Relaxed structures from a DFT study of a Si dangling bond (backed by three Si) near the interface of Si2N2O on Si(001)

They can include metastable forms and reference structures, such as a clean host or a free molecule. Learned potentials proposed many of the starting structures, and made any amorphous part.

A reaction's end (H9N50O25Si161, charge +1), relaxed in r2SCAN:
245
Lattice="11.5491 0 0 0 11.5491 0 -0.0578 0.2343 28.0609" pbc="T T T"
O 7.371 7.422 0.099
N 11.324 0.232 0.169
N 3.498 3.331 0.348
Si 9.495 3.897 0.714
H 8.136 7.271 0.713
Si 6.536 11.495 0.661
Si 1.379 0.34 0.889
Si 5.095 3.684 0.908
Si 1.403 7.769 0.913
Si 9.7 0.103 0.981
Si 5.757 7.634 0.955
Si 10.512 7.824 1.017
Si 2.073 4.016 1.134
Si 1.895 9.82 2.042
Si 5.811 1.808 2.107
Si 9.627 5.851 2.09
Si 5.957 9.673 2.115
Si 5.566 5.674 2.213
Si 9.524 2.061 2.253
Si 9.761 9.69 2.265
Si 1.67 2.087 2.412
Si 1.921 5.971 2.364
Si 3.885 9.758 3.394
Si 3.802 1.917 3.485
Si 7.64 5.82 3.464
Si 7.622 1.99 3.59
Si 11.482 5.794 3.614
Si 7.788 9.617 3.583
Si 0.097 9.757 3.629
Si 11.359 2.048 3.741
Si 3.808 5.926 3.715
Si 3.825 0.052 4.893
Si 3.826 3.873 4.879
Si 7.662 3.931 4.903
Si 7.678 7.708 4.928
Si 11.532 7.78 4.931
Si 3.863 7.899 4.928
Si 7.693 11.588 4.916
Si 11.509 0.087 5.019
Si 11.467 3.951 5.05
Si 1.922 0.076 6.303
Si 5.754 0.063 6.263
Si 1.919 3.899 6.276
Si 5.736 3.94 6.258
Si 9.535 3.942 6.342
Si 1.922 7.789 6.285
Si 5.764 7.805 6.313
Si 9.602 7.753 6.309
Si 9.575 11.598 6.339
Si 5.759 2.012 7.616
Si 1.937 5.829 7.619
Si 5.732 5.843 7.646
Si 1.918 2.001 7.658
Si 9.575 1.999 7.669
Si 9.583 5.843 7.698
Si 1.896 9.705 7.664
Si 5.76 9.728 7.672
Si 9.573 9.682 7.692
Si 3.844 2.027 8.998
Si 7.654 2.01 9.02
Si 11.525 2.004 9
Si 0.008 5.803 8.988
Si 3.82 5.82 9.022
Si 7.647 5.837 9.035
Si 3.827 9.719 9.028
Si 11.527 9.694 9.027
Si 7.655 9.725 9.062
Si 0.003 7.725 10.326
Si 3.824 7.757 10.338
Si -0.02 0.097 10.368
Si 3.835 0.131 10.371
Si 7.658 0.123 10.413
Si -0.007 3.901 10.403
Si 3.817 3.907 10.423
Si 7.66 3.905 10.419
Si 7.642 7.767 10.365
Si 9.612 7.73 11.639
Si 9.613 0.109 11.732
Si 1.911 0.168 11.726
Si 5.719 7.727 11.714
Si 1.916 7.761 11.698
Si 5.726 0.132 11.778
Si 1.893 3.9 11.819
Si 5.734 3.884 11.798
Si 9.611 3.896 11.767
Si 9.625 9.658 12.949
Si 1.905 9.745 12.955
Si 5.695 9.679 12.99
Si 5.748 5.817 13.121
Si 1.922 5.874 13.118
Si 9.574 5.862 13.062
Si 9.657 1.984 13.182
Si 1.889 1.999 13.265
Si 5.721 2.013 13.261
Si 7.669 9.543 14.207
Si 3.773 9.701 14.34
Si 0 9.828 14.28
Si 11.493 5.993 14.391
Si 7.735 1.94 14.532
Si 3.852 5.803 14.513
Si 7.679 5.778 14.474
Si 3.789 1.99 14.711
Si 11.517 2.042 14.694
Si 7.663 11.368 15.595
Si 3.779 7.807 15.721
Si 7.601 7.751 15.736
Si -0.019 7.999 15.666
Si 0.002 4.191 15.849
Si 7.825 3.89 15.907
Si 3.798 11.446 15.91
Si 11.438 11.495 15.94
Si 3.808 4.006 16.089
Si 9.561 8.221 16.909
Si 5.848 10.694 16.893
Si 1.856 7.87 17.079
Si 5.652 8.181 17.063
Si 5.899 3.674 17.225
Si 9.369 11.119 17.168
Si 9.742 4.417 17.325
Si 1.799 4.647 17.325
Si 1.827 11.109 17.253
O 9.294 1.011 18
N 1.689 6.307 18.028
N 1.906 9.45 17.978
N 9.107 9.589 18.057
N 6.089 2.198 18.263
H 10.085 3.348 18.287
O 5.322 7.275 18.436
O 1.491 3.512 18.494
Si 9.772 6.579 18.463
N 1.932 0.664 18.6
N 6.313 4.698 18.625
Si 6.16 0.499 18.72
N 8.262 7.15 19.093
Si 1.73 2.209 19.413
Si 5.507 5.982 19.421
Si 8.856 1.463 19.481
Si 6.646 3.268 19.505
Si 8.301 8.845 19.476
N 11.021 7.047 19.648
N 4.861 11.217 19.602
Si 3.319 0.347 19.703
Si 1.115 6.558 19.679
Si 1.654 9.459 19.68
N 7.505 0.48 19.872
H 7.923 6.669 19.921
O 6.817 9.387 19.923
N 3.375 2.055 19.96
N 8.247 3.021 19.968
N 4.111 5.141 19.996
O 0.076 9.661 20.028
N 2.105 7.915 20.339
O 10.125 1.17 20.447
N 2.521 10.633 20.601
Si 4.121 3.416 20.657
Si 10.848 8.405 20.72
Si 5.513 10.012 20.737
O 5.714 3.124 20.846
N 1.339 5.316 20.783
O 6.274 6.474 20.836
N 0.813 2.488 20.938
N 9.226 8.78 20.95
Si 2.999 5.474 21.238
N 4.727 8.593 21.433
Si 7.498 0.336 21.585
Si 10.85 2.07 21.588
Si 8.438 3.269 21.68
O 10.049 3.499 21.792
Si 1.344 3.904 21.778
Si 3.074 8.131 21.802
N 3.061 3.879 21.875
N 6.032 11.13 21.985
H 7.696 4.439 22.13
Si 5.907 7.458 22.101
O -0.019 8.213 22.191
Si 2.42 10.779 22.272
N 8.716 10.977 22.342
N 8.039 1.772 22.487
N 3.051 6.582 22.517
Si 8.681 9.294 22.482
N 7.152 8.499 22.747
O 3.611 11.727 22.723
O 1.071 11.412 22.848
N 2.593 9.26 22.986
Si 5.134 0.319 23.21
N 10.754 1.425 23.215
Si 9.139 0.723 23.401
N 5.179 2.029 23.383
H 6.054 2.535 23.38
N 0.815 4.262 23.439
N 5.377 6.389 23.465
H 6.69 8.976 23.524
Si 11.106 8.08 23.746
Si 0.812 1.08 23.886
O 7.943 6.08 23.865
N 10.543 6.498 23.925
N 9.726 9.116 23.929
N 2.205 2.112 23.957
Si 3.77 5.967 23.982
Si 3.882 2.601 24.291
N 3.501 4.308 24.44
Si 11.332 5.106 24.425
Si 6.518 5.953 24.597
Si 2.202 9.368 24.637
Si 1.897 3.663 24.656
Si 9.221 5.932 24.794
N 5.404 11.346 24.81
N 0.884 8.226 24.855
N 8.52 11.572 24.903
N 9.878 4.352 25.008
H 1.803 10.704 24.964
H 5.169 10.41 25.118
O 6.555 4.461 25.22
Si 9.212 10.05 25.274
N 3.212 6.777 25.409
O 0.562 0.713 25.452
O 3.479 9.295 25.725
O 6.428 7.091 25.793
N 0.653 5.555 25.891
Si 1.515 6.991 25.879
N 4.125 2.072 25.965
Si 5.41 0.965 26.062
O 8.069 9.214 26.134
N 6.855 1.95 26.15
O 8.94 6.694 26.222
N 9.788 1.741 26.328
N 1.627 3.247 26.327
O 10.408 10.491 26.293
Si 8.253 0.981 26.366
Si 9.761 3.436 26.439
Si 10.976 0.482 26.543
Si 7.723 7.707 26.504
Si 6.871 3.617 26.596
Si 3.565 7.943 26.63
Si 2.935 2.432 27.132
Si 0.794 4.425 27.253
N 8.367 3.892 27.357
N 2.017 7.68 27.397
O 5.441 11.646 27.454
O 5.784 4.249 27.577
N 10.785 3.982 27.693
O 4.77 8.025 27.691
H 10.001 8.191 27.674
O 2.399 1.015 27.781
N 8.138 0.281 28.002

A reaction's end (H9N50O25Si161, charge +1), relaxed in r2SCAN:
245
Lattice="11.5491 0 0 0 11.5491 0 -0.0578 0.2343 28.0609" pbc="T T T"
O 7.312 7.278 0.072
N 11.327 0.257 0.17
H 8.206 9.63 0.187
N 3.502 3.337 0.346
Si 9.49 3.893 0.698
H 8.234 9.065 0.668
Si 6.526 11.532 0.692
Si 1.385 0.352 0.887
Si 5.098 3.705 0.912
Si 5.883 7.585 0.854
Si 1.45 7.771 0.897
Si 9.72 0.162 0.992
Si 2.077 4.022 1.123
Si 10.575 7.776 1.318
Si 1.923 9.825 2.035
Si 5.807 1.834 2.117
Si 9.552 5.834 2.095
Si 5.98 9.639 2.068
Si 5.558 5.7 2.201
Si 9.521 2.093 2.28
Si 9.782 9.73 2.321
Si 1.678 2.099 2.413
Si 1.943 5.976 2.357
Si 3.927 9.757 3.371
Si 3.805 1.928 3.494
Si 7.602 5.823 3.478
Si 7.613 2.004 3.605
Si 11.482 5.846 3.586
Si 7.772 9.636 3.586
Si 0.15 9.762 3.65
Si 11.369 2.071 3.745
Si 3.823 5.933 3.716
Si 3.832 0.049 4.881
Si 7.692 0.048 4.924
Si 3.825 3.886 4.883
Si 7.656 3.942 4.919
Si 7.681 7.721 4.928
Si 3.869 7.909 4.924
Si 11.517 0.111 5.026
Si 11.459 3.979 5.044
Si -0.001 7.796 4.957
Si 1.935 0.083 6.302
Si 5.75 0.071 6.266
Si 9.577 0.056 6.339
Si 1.917 3.922 6.272
Si 5.729 3.948 6.268
Si 9.534 3.959 6.344
Si 1.94 7.798 6.298
Si 5.766 7.814 6.313
Si 9.601 7.764 6.312
Si 5.756 2.018 7.619
Si 1.943 5.839 7.63
Si 5.734 5.854 7.65
Si 1.911 2.014 7.651
Si 9.585 2.008 7.667
Si 9.586 5.856 7.703
Si 1.9 9.715 7.67
Si 5.761 9.736 7.674
Si 9.577 9.69 7.695
Si 3.84 2.039 8.998
Si 7.657 2.019 9.015
Si 11.528 2.011 9.003
Si 0.011 5.812 8.992
Si 3.825 5.826 9.029
Si 7.648 5.845 9.038
Si -0.019 9.702 9.03
Si 3.83 9.727 9.032
Si 7.657 9.733 9.063
Si 0.005 7.732 10.33
Si 3.825 7.765 10.342
Si -0.018 0.103 10.37
Si 3.834 0.14 10.371
Si 7.662 0.131 10.411
Si -0.004 3.909 10.405
Si 3.818 3.913 10.428
Si 7.663 3.911 10.418
Si 7.644 7.775 10.366
Si 9.613 7.736 11.642
Si 9.614 0.115 11.732
Si 1.912 0.174 11.729
Si 5.721 7.733 11.716
Si 1.917 7.767 11.702
Si 5.728 0.141 11.775
Si 1.894 3.906 11.822
Si 5.737 3.886 11.799
Si 9.613 3.9 11.768
Si 9.626 9.663 12.949
Si 5.696 9.687 12.988
Si 1.906 9.751 12.957
Si 5.749 5.821 13.121
Si 1.923 5.878 13.121
Si 9.575 5.866 13.062
Si 9.659 1.988 13.182
Si 1.891 2.004 13.267
Si 5.723 2.017 13.263
Si 7.669 9.549 14.207
Si 3.774 9.705 14.34
Si 0 9.832 14.281
Si 11.492 5.995 14.393
Si 7.738 1.943 14.533
Si 3.854 5.804 14.513
Si 7.68 5.779 14.474
Si 3.791 1.991 14.713
Si 11.517 2.045 14.695
Si 7.663 11.372 15.597
Si 3.78 7.808 15.718
Si 7.601 7.754 15.733
Si -0.019 8.002 15.666
Si 7.826 3.891 15.908
Si 0.002 4.192 15.851
Si 3.8 11.447 15.912
Si 11.438 11.498 15.941
Si 3.81 4.005 16.091
Si 9.56 8.224 16.908
Si 5.849 10.694 16.895
Si 1.857 7.868 17.078
Si 5.652 8.178 17.06
Si 5.901 3.668 17.227
Si 9.369 11.121 17.171
Si 9.741 4.419 17.326
Si 1.799 4.645 17.326
Si 1.827 11.107 17.252
O 9.293 1.01 18.005
N 1.687 6.306 18.025
N 1.907 9.447 17.975
N 9.106 9.591 18.054
N 6.092 2.193 18.264
H 10.081 3.349 18.288
O 5.318 7.266 18.426
O 1.49 3.507 18.49
Si 9.772 6.582 18.462
N 1.93 0.66 18.599
N 6.314 4.692 18.622
Si 6.161 0.495 18.725
N 8.262 7.154 19.087
Si 1.726 2.204 19.413
Si 5.504 5.975 19.415
Si 8.854 1.456 19.489
Si 6.647 3.264 19.507
Si 8.301 8.848 19.476
N 11.02 7.048 19.646
N 4.86 11.212 19.601
Si 3.318 0.343 19.702
Si 1.113 6.557 19.677
Si 1.655 9.456 19.677
N 7.503 0.473 19.877
H 7.914 6.671 19.91
O 6.816 9.382 19.926
N 3.373 2.05 19.957
N 8.246 3.014 19.975
N 4.108 5.135 19.991
O 0.077 9.661 20.021
N 2.104 7.911 20.335
O 10.122 1.159 20.454
N 2.523 10.628 20.598
Si 4.119 3.41 20.656
Si 10.847 8.408 20.718
Si 5.51 10.005 20.739
O 5.711 3.12 20.845
N 1.335 5.31 20.777
O 6.278 6.467 20.82
N 0.806 2.482 20.935
N 9.226 8.787 20.946
Si 2.996 5.468 21.234
N 4.728 8.58 21.423
Si 7.493 0.328 21.592
Si 10.847 2.06 21.594
Si 8.433 3.26 21.69
O 10.046 3.488 21.799
Si 1.338 3.898 21.773
Si 3.076 8.123 21.798
N 3.055 3.872 21.87
N 6.026 11.123 21.986
H 7.691 4.43 22.136
Si 5.909 7.443 22.091
O -0.021 8.217 22.187
Si 2.42 10.773 22.269
N 8.708 10.968 22.35
N 8.036 1.763 22.496
N 3.046 6.576 22.513
Si 8.68 9.285 22.486
N 7.163 8.467 22.746
O 3.608 11.723 22.726
O 1.067 11.405 22.837
N 2.597 9.253 22.978
Si 5.131 0.311 23.213
N 10.75 1.413 23.221
Si 9.134 0.708 23.413
N 5.171 2.023 23.38
H 6.047 2.528 23.394
N 0.807 4.252 23.43
N 5.381 6.357 23.436
H 6.76 8.826 23.612
Si 11.104 8.085 23.744
Si 0.806 1.063 23.887
O 7.962 6.059 23.867
N 10.547 6.503 23.928
N 9.726 9.118 23.933
N 2.195 2.102 23.964
Si 3.774 5.957 23.973
Si 3.874 2.594 24.289
N 3.491 4.3 24.436
Si 11.324 5.102 24.411
Si 6.527 5.941 24.577
Si 2.212 9.365 24.63
Si 1.888 3.658 24.654
Si 9.227 5.957 24.822
N 0.885 8.233 24.847
N 5.407 11.346 24.815
H 1.829 10.708 24.943
N 8.52 11.557 24.921
N 9.878 4.361 25.012
H 5.217 10.4 25.121
O 6.549 4.449 25.208
Si 9.186 10.017 25.297
O 0.552 0.668 25.448
N 3.211 6.772 25.398
O 6.426 7.087 25.737
O 3.479 9.288 25.721
N 0.662 5.544 25.874
Si 1.515 6.986 25.857
N 4.127 2.072 25.964
Si 5.415 0.968 26.062
N 6.859 1.953 26.139
O 8.05 9.164 26.123
O 8.96 6.715 26.245
N 9.797 1.742 26.313
N 1.622 3.237 26.328
O 10.371 10.471 26.341
Si 8.257 0.994 26.365
Si 9.766 3.436 26.43
Si 10.964 0.465 26.541
Si 6.869 3.62 26.587
Si 7.678 7.658 26.583
Si 3.566 7.934 26.624
Si 2.94 2.436 27.13
Si 0.794 4.425 27.244
N 8.369 3.882 27.352
N 1.997 7.679 27.375
O 5.456 11.666 27.464
O 5.789 4.245 27.577
N 10.787 3.982 27.694
O 4.713 8.013 27.725
O 2.41 1.018 27.787
N 8.148 0.367 28.037

A reaction's end (H9N50O25Si161, charge +1), relaxed in HSE06:
245
Lattice="11.5491 0 0 0 11.5491 0 -0.0578 0.2343 28.0609" pbc="T T T"
O 7.346 7.484 0.1
N 11.334 0.192 0.171
N 3.501 3.314 0.362
Si 9.499 3.936 0.742
Si 6.538 11.499 0.687
Si 1.408 0.316 0.916
Si 5.096 3.692 0.931
Si 5.88 7.63 0.868
Si 1.388 7.754 0.922
Si 9.693 0.121 1.017
Si 10.503 7.817 1.046
Si 2.082 4.012 1.141
Si 5.824 1.816 2.123
Si 9.616 5.878 2.109
Si 5.964 9.648 2.099
Si 1.908 9.796 2.058
Si 5.581 5.709 2.191
Si 9.538 2.087 2.269
Si 9.763 9.694 2.284
Si 1.677 2.083 2.419
Si 1.928 5.967 2.376
Si 3.909 9.762 3.391
Si 3.814 1.918 3.493
Si 7.633 5.823 3.462
Si 7.631 1.998 3.605
Si 11.479 5.783 3.61
Si 7.78 9.624 3.581
Si 0.105 9.755 3.636
Si 3.831 5.931 3.703
Si 11.371 2.047 3.758
Si 3.833 0.05 4.895
Si 3.837 3.882 4.875
Si 7.676 3.946 4.909
Si 7.682 7.71 4.925
Si 11.537 7.769 4.93
Si 3.869 7.901 4.923
Si 7.703 11.587 4.92
Si 11.519 0.082 5.028
Si 11.481 3.954 5.06
Si 1.933 0.077 6.307
Si 5.761 0.066 6.264
Si 1.934 3.9 6.278
Si 5.745 3.941 6.257
Si 9.545 3.941 6.347
Si 1.929 7.791 6.281
Si 5.769 7.808 6.31
Si 9.606 7.753 6.306
Si 9.581 11.598 6.344
Si 5.765 2.014 7.616
Si 1.944 5.831 7.618
Si 5.738 5.845 7.644
Si 1.926 2.003 7.659
Si 9.584 1.999 7.672
Si 9.59 5.845 7.698
Si 1.902 9.703 7.663
Si 5.764 9.729 7.671
Si 9.579 9.679 7.692
Si -0.016 2.004 9.001
Si 3.851 2.028 8.999
Si 7.66 2.01 9.019
Si 0.015 5.803 8.986
Si 3.826 5.821 9.02
Si 7.652 5.836 9.033
Si -0.017 9.694 9.025
Si 3.832 9.72 9.026
Si 7.66 9.724 9.06
Si 0.009 7.724 10.324
Si 3.828 7.759 10.335
Si -0.015 0.097 10.366
Si 3.839 0.131 10.369
Si 7.662 0.121 10.412
Si -0.002 3.902 10.401
Si 3.82 3.908 10.421
Si 7.665 3.905 10.417
Si 7.646 7.767 10.362
Si 9.617 7.729 11.636
Si 9.617 0.108 11.729
Si 1.915 0.167 11.723
Si 5.722 7.729 11.71
Si 1.92 7.76 11.696
Si 5.73 0.132 11.775
Si 1.896 3.9 11.817
Si 5.737 3.884 11.794
Si 9.616 3.895 11.765
Si 9.63 9.656 12.946
Si 1.909 9.745 12.952
Si 5.697 9.68 12.987
Si 5.749 5.82 13.113
Si 1.924 5.873 13.115
Si 9.578 5.861 13.059
Si 9.66 1.983 13.178
Si 1.89 1.997 13.261
Si 5.722 2.013 13.255
Si 7.671 9.545 14.201
Si 3.775 9.698 14.338
Si 0.004 9.828 14.277
Si 11.495 5.993 14.389
Si 7.736 1.943 14.524
Si 3.854 5.802 14.506
Si 7.678 5.78 14.464
Si -0.031 2.039 14.691
Si 3.79 1.985 14.705
Si 7.661 11.369 15.588
Si 3.777 7.804 15.717
Si 7.601 7.753 15.726
Si -0.018 8.001 15.665
Si 0 4.19 15.847
Si 7.819 3.894 15.897
Si 3.799 11.441 15.907
Si 11.441 11.492 15.94
Si 3.808 4.002 16.077
Si 9.557 8.227 16.902
Si 5.85 10.684 16.888
Si 1.856 7.865 17.08
Si 5.653 8.172 17.053
Si 5.897 3.663 17.221
Si 9.367 11.121 17.159
Si 9.731 4.427 17.311
Si 1.8 4.642 17.32
Si 1.833 11.1 17.256
O 9.287 1.001 18.007
N 1.689 6.302 18.026
N 1.914 9.444 17.981
N 9.105 9.593 18.043
N 6.086 2.188 18.261
H 10.049 3.36 18.281
O 5.326 7.255 18.42
O 1.504 3.497 18.482
Si 9.77 6.589 18.454
N 1.941 0.652 18.609
N 6.303 4.681 18.622
Si 6.159 0.491 18.717
N 8.264 7.162 19.088
Si 1.736 2.203 19.412
Si 5.5 5.969 19.412
Si 8.844 1.456 19.483
Si 6.636 3.255 19.503
Si 8.301 8.856 19.458
N 11.023 7.049 19.639
N 4.862 11.211 19.597
Si 3.322 0.34 19.706
Si 1.116 6.554 19.672
Si 1.669 9.454 19.681
N 7.494 0.478 19.88
H 7.907 6.683 19.907
O 6.82 9.393 19.925
N 3.372 2.046 19.973
N 8.238 3.012 19.967
N 4.109 5.128 19.996
O 0.095 9.662 20.032
N 2.107 7.905 20.337
O 10.111 1.167 20.452
N 2.544 10.619 20.614
Si 4.117 3.412 20.658
Si 10.854 8.408 20.704
Si 5.514 10.013 20.738
O 5.708 3.116 20.845
N 1.341 5.312 20.779
O 6.264 6.467 20.823
N 0.807 2.491 20.928
N 9.236 8.808 20.925
Si 2.997 5.47 21.235
N 4.728 8.592 21.431
Si 7.483 0.341 21.591
Si 10.843 2.08 21.572
Si 8.429 3.264 21.674
O 10.039 3.499 21.782
Si 1.341 3.9 21.777
Si 3.078 8.125 21.795
N 3.057 3.877 21.878
N 6.015 11.139 21.988
H 7.688 4.431 22.13
Si 5.899 7.444 22.09
O -0.035 8.204 22.183
Si 2.425 10.764 22.284
N 8.686 10.975 22.369
N 8.04 1.769 22.492
N 3.062 6.578 22.508
Si 8.671 9.289 22.451
N 7.156 8.484 22.723
O 1.073 11.419 22.828
O 3.604 11.696 22.794
N 2.578 9.239 22.984
Si 5.135 0.321 23.231
N 10.755 1.43 23.197
Si 9.153 0.73 23.389
N 5.155 2.031 23.393
H 6.019 2.552 23.373
N 0.793 4.251 23.43
N 5.378 6.384 23.461
H 6.717 8.912 23.536
Si 11.103 8.076 23.736
Si 0.809 1.085 23.857
O 7.947 6.082 23.865
N 10.536 6.508 23.945
N 9.72 9.119 23.906
N 2.179 2.124 23.974
Si 3.77 5.971 23.981
Si 3.856 2.605 24.3
Si 11.313 5.102 24.413
N 3.477 4.315 24.451
Si 6.525 5.979 24.605
Si 2.2 9.352 24.638
Si 1.871 3.686 24.679
Si 9.207 5.967 24.822
N 5.459 11.359 24.827
N 0.859 8.233 24.865
H 1.789 10.694 24.927
N 8.618 11.6 24.944
N 9.863 4.379 25.022
H 5.206 10.432 25.143
O 6.563 4.491 25.242
Si 9.125 10.012 25.219
O 0.507 0.653 25.411
N 3.202 6.805 25.392
O 3.45 9.306 25.744
O 6.428 7.124 25.767
N 0.701 5.51 25.851
Si 1.514 6.981 25.867
N 4.118 2.069 25.967
Si 5.428 0.99 26.069
N 6.875 1.974 26.148
O 8.064 9.205 26.126
O 8.921 6.724 26.235
N 1.607 3.211 26.344
O 10.396 10.454 26.32
Si 8.263 1.012 26.402
N 9.792 1.796 26.362
Si 9.75 3.502 26.465
Si 11.004 0.624 26.58
Si 6.876 3.643 26.61
Si 7.679 7.703 26.607
Si 3.545 7.949 26.647
H 10.635 9.833 27.03
Si 2.936 2.423 27.148
Si 0.805 4.421 27.259
N 8.364 3.918 27.388
N 1.981 7.669 27.388
O 5.461 11.684 27.464
O 5.772 4.227 27.587
N 10.783 4.035 27.705
O 4.706 8.015 27.732
H 10.054 8.221 27.674
O 2.393 1 27.783
N 8.154 0.298 28.014

A reaction's end (H9N50O25Si161, charge +1), relaxed in HSE06:
245
Lattice="11.5491 0 0 0 11.5491 0 -0.0578 0.2343 28.0609" pbc="T T T"
O 7.357 7.514 0.095
N 11.324 0.217 0.161
N 3.507 3.324 0.357
Si 9.503 3.882 0.714
Si 6.54 11.503 0.672
Si 1.379 0.342 0.884
Si 5.101 3.692 0.927
Si 5.89 7.641 0.864
Si 1.469 7.764 0.93
Si 9.703 0.124 0.962
Si 2.085 4.01 1.132
Si 10.601 7.784 1.302
Si 1.914 9.829 2.049
Si 5.817 1.812 2.117
Si 9.594 5.809 2.121
Si 5.958 9.657 2.092
Si 5.583 5.712 2.18
Si 9.527 2.061 2.269
Si 9.74 9.736 2.298
Si 1.678 2.084 2.413
Si 1.95 5.957 2.377
Si 3.909 9.768 3.391
Si 3.812 1.916 3.488
Si 7.614 5.815 3.474
Si 7.621 1.992 3.603
Si 11.493 5.787 3.607
Si 7.758 9.622 3.591
Si 0.113 9.757 3.631
Si 11.369 2.048 3.745
Si 3.846 5.931 3.708
Si 3.831 0.053 4.896
Si 3.838 3.878 4.873
Si 7.669 3.934 4.914
Si 7.68 7.707 4.93
Si -0.011 7.776 4.932
Si 3.87 7.904 4.922
Si 7.696 11.589 4.925
Si 11.513 0.089 5.026
Si 11.474 3.949 5.059
Si 1.93 0.076 6.305
Si 5.755 0.065 6.269
Si 1.933 3.902 6.273
Si 5.74 3.937 6.262
Si 9.541 3.943 6.347
Si 1.933 7.791 6.281
Si 5.766 7.807 6.314
Si 9.604 7.753 6.307
Si 9.578 11.598 6.344
Si 5.762 2.012 7.621
Si 1.941 5.831 7.618
Si 5.735 5.843 7.646
Si 1.921 2.004 7.656
Si 9.583 1.999 7.673
Si 9.588 5.845 7.7
Si 1.899 9.704 7.664
Si 5.763 9.729 7.674
Si 9.578 9.68 7.693
Si -0.018 2.005 9.002
Si 3.845 2.028 8.999
Si 7.659 2.01 9.021
Si 0.014 5.803 8.988
Si 3.823 5.821 9.021
Si 7.649 5.838 9.035
Si -0.018 9.694 9.027
Si 3.83 9.719 9.027
Si 7.659 9.725 9.062
Si 0.007 7.725 10.326
Si 3.825 7.758 10.336
Si -0.016 0.097 10.367
Si 3.836 0.131 10.37
Si 7.662 0.122 10.413
Si -0.004 3.903 10.403
Si 3.817 3.908 10.422
Si 7.663 3.906 10.419
Si 7.645 7.768 10.364
Si 9.616 7.73 11.638
Si 9.616 0.109 11.731
Si 1.913 0.167 11.725
Si 5.72 7.73 11.711
Si 1.918 7.761 11.698
Si 5.728 0.133 11.775
Si 1.894 3.9 11.82
Si 5.734 3.885 11.795
Si 9.614 3.896 11.767
Si 9.629 9.657 12.948
Si 1.908 9.745 12.953
Si 5.696 9.682 12.988
Si 5.747 5.821 13.115
Si 1.922 5.874 13.117
Si 9.576 5.862 13.061
Si 9.659 1.984 13.18
Si 1.889 1.998 13.263
Si 5.721 2.014 13.257
Si 7.67 9.546 14.202
Si 3.773 9.699 14.339
Si 0.003 9.829 14.278
Si 11.494 5.994 14.391
Si 7.734 1.944 14.526
Si 3.852 5.803 14.508
Si 7.676 5.783 14.466
Si 3.789 1.986 14.707
Si 11.517 2.04 14.693
Si 7.661 11.37 15.59
Si 3.776 7.806 15.719
Si 7.6 7.756 15.728
Si -0.02 8.001 15.666
Si -0.001 4.19 15.848
Si 7.816 3.896 15.898
Si 3.796 11.441 15.909
Si 11.439 11.493 15.941
Si 3.806 4.003 16.079
Si 9.556 8.23 16.905
Si 5.848 10.689 16.889
Si 1.854 7.866 17.081
Si 5.653 8.175 17.056
Si 5.895 3.666 17.224
Si 9.366 11.122 17.163
Si 9.73 4.429 17.31
Si 1.799 4.643 17.323
Si 1.829 11.102 17.259
O 9.29 1.005 18.003
N 1.689 6.302 18.025
N 1.907 9.444 17.98
N 9.107 9.594 18.046
N 6.085 2.192 18.259
H 10.05 3.359 18.275
O 5.327 7.258 18.42
O 1.5 3.499 18.483
Si 9.772 6.589 18.455
N 1.94 0.656 18.607
N 6.303 4.685 18.621
Si 6.157 0.495 18.718
N 8.265 7.162 19.085
Si 1.734 2.205 19.417
Si 5.502 5.972 19.415
Si 8.848 1.461 19.481
Si 6.638 3.258 19.503
Si 8.306 8.854 19.467
N 11.024 7.045 19.637
N 4.863 11.213 19.599
Si 3.321 0.342 19.706
Si 1.117 6.555 19.674
Si 1.664 9.451 19.683
N 7.496 0.483 19.871
H 7.909 6.681 19.904
O 6.824 9.395 19.923
N 3.372 2.048 19.969
N 8.241 3.018 19.963
N 4.109 5.131 19.995
O 0.092 9.653 20.038
N 2.112 7.904 20.336
O 10.118 1.173 20.444
N 2.537 10.621 20.606
Si 4.117 3.414 20.657
Si 10.853 8.398 20.713
Si 5.519 10.014 20.739
O 5.708 3.119 20.843
N 1.341 5.314 20.781
O 6.268 6.47 20.824
N 0.807 2.492 20.933
N 9.236 8.794 20.933
Si 2.999 5.473 21.235
N 4.734 8.592 21.43
Si 7.491 0.339 21.583
Si 10.845 2.072 21.581
Si 8.434 3.264 21.673
O 10.043 3.495 21.785
Si 1.34 3.903 21.779
Si 3.083 8.129 21.795
N 3.056 3.879 21.875
N 6.026 11.135 21.986
H 7.695 4.434 22.129
Si 5.91 7.449 22.094
O -0.031 8.18 22.185
Si 2.425 10.771 22.277
N 8.705 10.977 22.339
N 8.04 1.769 22.481
N 3.068 6.581 22.509
Si 8.684 9.293 22.466
N 7.167 8.479 22.732
O 1.077 11.418 22.834
O 3.611 11.71 22.753
N 2.587 9.247 22.98
Si 5.136 0.316 23.222
N 10.753 1.422 23.203
Si 9.141 0.721 23.39
N 5.17 2.025 23.39
H 6.039 2.537 23.376
N 0.801 4.267 23.44
N 5.386 6.382 23.463
H 6.746 8.88 23.569
Si 11.101 8.083 23.743
Si 0.807 1.077 23.875
O 7.957 6.084 23.904
N 9.733 9.133 23.909
N 2.191 2.12 23.96
Si 3.777 5.967 23.978
N 10.536 6.512 23.971
Si 3.869 2.6 24.291
N 3.492 4.31 24.436
Si 11.319 5.108 24.432
Si 6.523 5.964 24.612
Si 2.202 9.357 24.632
Si 1.889 3.673 24.658
N 5.42 11.351 24.821
Si 9.218 5.964 24.858
N 0.878 8.225 24.853
H 1.796 10.697 24.939
N 8.537 11.584 24.901
N 9.874 4.373 25.04
H 5.182 10.42 25.134
O 6.557 4.474 25.241
Si 9.192 10.045 25.258
O 0.543 0.681 25.433
N 3.208 6.783 25.404
O 3.464 9.293 25.728
O 6.416 7.101 25.784
N 0.667 5.543 25.89
Si 1.518 6.985 25.866
N 4.124 2.075 25.963
Si 5.419 0.979 26.062
N 6.865 1.958 26.147
O 8.069 9.201 26.099
N 9.795 1.74 26.335
N 1.63 3.243 26.329
O 8.929 6.736 26.277
O 10.381 10.469 26.31
Si 8.258 0.986 26.365
Si 9.768 3.434 26.449
Si 10.967 0.466 26.534
Si 6.879 3.621 26.604
Si 7.662 7.725 26.589
Si 3.559 7.944 26.636
Si 2.94 2.435 27.135
Si 0.802 4.419 27.253
N 8.377 3.88 27.372
N 1.991 7.68 27.388
O 5.45 11.675 27.462
O 5.798 4.226 27.598
H 10.094 7.903 27.566
N 10.795 3.979 27.704
O 4.708 8.017 27.735
H 10.149 8.688 27.678
O 2.395 1.02 27.782
N 8.144 0.293 28.004
